Relaxed point defects in BiReO4 (C2/c)

Each is one defect in a periodic cell, named by the atoms that it adds and removes. Nearby atoms may have rearranged, and its site needn't be the most stable one. Unless it was free, the lattice is the bulk crystal's, which may come from another functional.

One O vacancy (Bi10O39Re10, net moment 0.2 μB), relaxed in r2SCAN:
59
Lattice="7.33 2.4307 -5.2969 -6.0701 7.2921 -0.0926 4.8102 7.2921 5.4822" pbc="T T T"
O 3.443 7.286 -4.094
Bi 0.982 8.647 -4.05
O 4.466 4.856 -3.921
O 1.86 5.326 -2.919
O 1.907 10.218 -2.913
Re 3.65 6.093 -2.664
Re 3.661 1.245 -2.632
Re 3.806 10.954 -2.612
O -0.586 9.299 -2.478
O 5.464 6.821 -2.396
Bi 6.007 12.907 -1.562
O 2.852 2.466 -1.39
O 2.809 7.315 -1.416
Bi 0.361 10.855 -1.38
O 2.915 12.151 -1.366
Bi 0.317 5.963 -1.343
O -2.19 7.318 -1.275
O 8.825 9.747 -1.322
O 3.899 4.91 -1.216
Bi 6.38 8.365 -1.212
O 9.885 7.315 -1.087
O 3.999 9.706 -1.15
O -4.855 6.858 -0.325
O 1.252 9.271 -0.256
O 1.249 4.418 -0.204
O 7.23 11.621 -0.203
Re -3.038 6.086 -0.062
O 7.258 6.753 -0.11
Re 3.088 3.675 0.061
Re 3.065 8.498 0.055
Re 9.053 10.942 0.128
Re 3.008 13.375 0.076
O -1.222 5.317 0.22
O 4.825 7.678 0.337
O -1.158 10.261 0.269
O 10.87 10.194 0.399
O 4.826 12.638 0.358
Bi -0.309 3.774 1.338
O 2.049 7.315 1.259
Bi -0.212 8.558 1.255
O -3.666 9.77 1.261
O 2.198 12.117 1.31
O -2.831 7.261 1.406
O 8.201 9.723 1.371
Bi 5.756 11.038 1.432
O 3.325 4.935 1.518
Bi 5.722 6.154 1.549
O 3.281 9.698 1.515
O 3.241 14.581 1.514
O 0.564 5.331 2.467
O 0.65 10.098 2.453
O 6.639 7.794 2.582
Re 2.385 6.098 2.754
Re 2.391 10.923 2.757
O 4.167 6.918 3.006
O 4.205 11.671 3.038
O 1.583 12.175 3.983
Bi 5.106 8.445 4.146
O 2.653 9.732 4.207
